Relaxed structures: P-3m1 Rb2PtC2(10-10) on R-3m Sb2Te3(0001)

3 cells of Rb2PtC2(10-10) on 5 of Sb2Te3(0001), with [1-213] along [10-10]; the film is strained by +0.0% and −4.8% in the plane and +3.0% along its normal. The learned potential PET-MAD placed the film on the substrate, for up to three pairs of terminations. DFT then relaxed up to 6 Å on each side of the interface, with the rest of the substrate held and the rest of the film rigid, and the same atoms of each slab alone.

The interface (30 C, 15 Pt, 30 Rb, 30 Sb and 45 Te atoms), relaxed in r2SCAN+rVV10:
150
Lattice="0 7.4168 0 -10.7052 -3.7084 0 0 0 67.2" pbc="T T F"
Te -8.559 0 6.943
Te -4.277 0 6.943
Te -10.701 3.709 6.943
Te -6.418 3.709 6.943
Te -2.136 3.709 6.943
Sb -8.56 -2.469 8.634
Sb -10.701 1.239 8.634
Sb -6.419 1.239 8.634
Sb -2.137 1.239 8.634
Sb -4.278 4.948 8.634
Te -10.703 -1.234 10.607
Te -6.421 -1.234 10.607
Te -8.562 2.474 10.607
Te -4.28 2.474 10.607
Te -2.139 6.183 10.607
Sb -8.564 0 12.574
Sb -4.282 0 12.574
Sb 0 0 12.574
Sb -6.423 3.708 12.574
Sb -2.141 3.708 12.574
Te -8.564 -2.472 14.275
Te -6.423 1.236 14.275
Te -2.141 1.236 14.275
Te -4.282 4.944 14.275
Te 0 4.944 14.275
Te -6.423 -1.236 17.304
Te -8.564 2.472 17.304
Te -4.282 2.472 17.304
Te 0 2.472 17.304
Te -2.141 6.181 17.304
Sb -8.564 0 19.005
Sb -4.282 0 19.005
Sb 0 0 19.005
Sb -6.423 3.708 19.005
Sb -2.141 3.708 19.005
Te -8.564 -2.472 20.979
Te -6.423 1.236 20.979
Te -2.141 1.236 20.979
Te -4.282 4.944 20.979
Te 0 4.944 20.979
Sb -6.423 -1.236 22.953
Sb -8.564 2.472 22.953
Sb -4.282 2.472 22.953
Sb 0 2.472 22.953
Sb -2.141 6.181 22.953
Te -8.564 0 24.654
Te -4.282 0 24.654
Te 0 0 24.654
Te -6.423 3.708 24.654
Te -2.141 3.708 24.654
Te -8.564 -2.472 27.683
Te -6.423 1.236 27.683
Te -2.141 1.236 27.683
Te -4.282 4.944 27.683
Te 0 4.944 27.683
Sb -6.423 -1.236 29.384
Sb -8.564 2.472 29.384
Sb -4.282 2.472 29.384
Sb 0 2.472 29.384
Sb -2.141 6.181 29.384
Te -8.569 0.003 31.376
Te -4.28 -0.011 31.399
Te -10.702 3.706 31.377
Te -6.427 3.699 31.383
Te -2.141 3.693 31.389
Sb -8.545 -2.46 33.327
Sb -10.675 1.243 33.323
Sb -6.411 1.206 33.32
Sb -2.116 1.198 33.306
Sb -4.265 4.881 33.301
Te -10.7 -1.206 35.023
Te -6.447 -1.247 35.034
Te -4.298 2.413 35.011
Te -8.607 2.519 35.021
Te -2.173 6.143 35.022
Rb -8.163 0.462 38.028
Rb -0.935 0.576 38.044
Rb -4.413 4.486 38.028
C -5.246 -0.143 39.747
Pt -3.897 1.251 39.749
C -8.813 3.563 39.75
C -1.685 3.571 39.74
Pt -7.467 -2.457 39.784
C -6.124 -1.055 39.804
C -9.683 2.643 39.787
C -2.558 2.653 39.766
Pt -0.333 4.96 39.77
Rb -6.729 2.035 41.34
Rb -10.318 -1.679 41.364
Rb -3.166 5.751 41.377
Rb -6.554 -1.429 42.907
Rb -10.109 2.282 42.899
Rb -2.988 2.275 42.891
Pt -9.438 -0.652 44.503
Pt -2.301 -0.652 44.503
C -8.041 0.71 44.518
C -0.904 0.71 44.518
C -7.263 1.695 44.495
C -0.127 1.695 44.495
Pt -5.87 3.056 44.503
C -4.473 4.419 44.518
C -3.695 5.403 44.495
Rb -5.093 0.177 46.13
Rb -8.662 3.886 46.13
Rb -1.525 3.886 46.13
Rb -8.424 0.376 47.652
Rb -1.287 0.376 47.652
Rb -4.855 4.084 47.652
Pt -7.654 -2.506 49.275
C -6.257 -1.144 49.291
C -5.479 -0.159 49.267
Pt -4.085 1.202 49.275
C -9.825 2.565 49.291
C -2.688 2.565 49.291
C -9.047 3.549 49.267
C -1.911 3.549 49.267
Pt -0.517 4.91 49.275
Rb -10.446 -1.677 50.903
Rb -6.878 2.032 50.903
Rb -3.309 5.74 50.903
Rb -6.64 -1.479 52.425
Rb -10.208 2.23 52.425
Rb -3.071 2.23 52.425
Pt -9.438 -0.652 54.048
Pt -2.301 -0.652 54.048
C -7.263 1.695 54.04
C -0.127 1.695 54.04
Pt -5.87 3.056 54.048
C -3.695 5.403 54.04
C -8.041 0.71 54.063
C -0.904 0.71 54.063
C -4.473 4.419 54.063
Rb -5.183 0.138 55.66
Rb -8.752 3.846 55.66
Rb -1.615 3.846 55.66
Rb -8.589 0.354 57.123
Rb -1.452 0.354 57.123
Rb -5.02 4.062 57.123
C -5.506 -0.123 58.722
C -9.075 3.586 58.722
C -1.938 3.586 58.722
Pt -7.732 -2.429 58.779
C -6.379 -1.033 58.761
Pt -4.164 1.279 58.779
C -9.947 2.675 58.761
C -2.81 2.675 58.761
Pt -0.596 4.988 58.779
Rb -7.271 1.759 60.27
Rb -0.134 1.759 60.27
Rb -3.702 5.467 60.27

The strained slab of P-3m1 Rb2PtC2(10-10) alone (30 C, 15 Pt and 30 Rb atoms), relaxed in r2SCAN+rVV10:
75
Lattice="0 7.4168 0 -10.7052 -3.7084 0 0 0 35.84" pbc="T T F"
Rb -8.117 0.552 6.913
Rb -0.981 0.552 6.912
Rb -4.549 4.261 6.912
Pt -7.576 -2.58 8.387
C -6.227 -1.182 8.431
C -5.356 -0.271 8.382
Pt -4.007 1.128 8.386
C -9.795 2.526 8.431
C -2.658 2.526 8.432
C -8.925 3.438 8.38
C -1.787 3.438 8.38
Pt -0.439 4.837 8.387
Rb -10.327 -1.702 10.052
Rb -6.759 2.006 10.053
Rb -3.191 5.714 10.053
Rb -6.587 -1.472 11.534
Rb -10.155 2.236 11.534
Rb -3.019 2.236 11.534
Pt -9.459 -0.673 13.149
Pt -2.322 -0.673 13.149
C -7.284 1.674 13.141
C -0.148 1.674 13.141
Pt -5.891 3.035 13.149
C -3.716 5.382 13.141
C -8.062 0.69 13.164
C -0.925 0.69 13.164
C -4.494 4.398 13.164
Rb -5.114 0.157 14.777
Rb -8.683 3.865 14.777
Rb -1.546 3.865 14.777
Rb -8.445 0.355 16.299
Rb -1.308 0.355 16.299
Rb -4.876 4.063 16.299
Pt -7.675 -2.527 17.922
C -6.278 -1.165 17.937
C -5.5 -0.18 17.914
Pt -4.107 1.181 17.922
C -9.846 2.544 17.937
C -2.709 2.544 17.937
C -9.069 3.528 17.914
C -1.932 3.528 17.914
Pt -0.538 4.89 17.922
Rb -10.467 -1.698 19.549
Rb -6.899 2.011 19.549
Rb -3.33 5.719 19.549
Rb -6.661 -1.499 21.071
Rb -10.229 2.209 21.071
Rb -3.092 2.209 21.071
Pt -9.459 -0.673 22.694
Pt -2.322 -0.673 22.694
C -8.062 0.69 22.71
C -0.925 0.69 22.71
C -7.284 1.674 22.686
C -0.148 1.674 22.686
Pt -5.891 3.035 22.694
C -4.494 4.398 22.71
C -3.716 5.382 22.686
Rb -5.204 0.117 24.306
Rb -8.773 3.825 24.306
Rb -1.636 3.825 24.306
Rb -8.61 0.333 25.769
Rb -1.473 0.333 25.769
Rb -5.041 4.041 25.769
Pt -7.753 -2.45 27.425
C -6.4 -1.054 27.407
C -5.527 -0.144 27.369
Pt -4.185 1.258 27.425
C -9.968 2.655 27.407
C -2.831 2.655 27.407
C -9.096 3.565 27.369
C -1.959 3.565 27.369
Pt -0.617 4.967 27.425
Rb -7.292 1.738 28.916
Rb -0.155 1.738 28.916
Rb -3.723 5.446 28.916
